Relaxed crystal structures

ZnGaAlO4 (Imma), relaxed in r2SCAN:
{"group": "Imma", "cell": {"a": 5.76, "b": 5.835, "c": 8.22}, "sites": [["Zn", "4e", 0, 0.25, 0.6266], ["Ga", "4a", 0, 0, 0], ["Al", "4c", 0.25, 0.25, 0.25], ["O", "8h", 0, 0.0309, 0.2414], ["O", "8i", 0.2298, 0.25, 0.0176]]}

ZnInGaO4 (Imma), relaxed in r2SCAN:
{"group": "Imma", "cell": {"a": 6.186, "b": 6.028, "c": 8.64}, "sites": [["Zn", "4e", 0, 0.25, 0.6273], ["Ga", "4a", 0, 0, 0], ["In", "4c", 0.25, 0.25, 0.25], ["O", "8h", 0, 0.0063, 0.2302], ["O", "8i", 0.2221, 0.25, 0.0005]]}
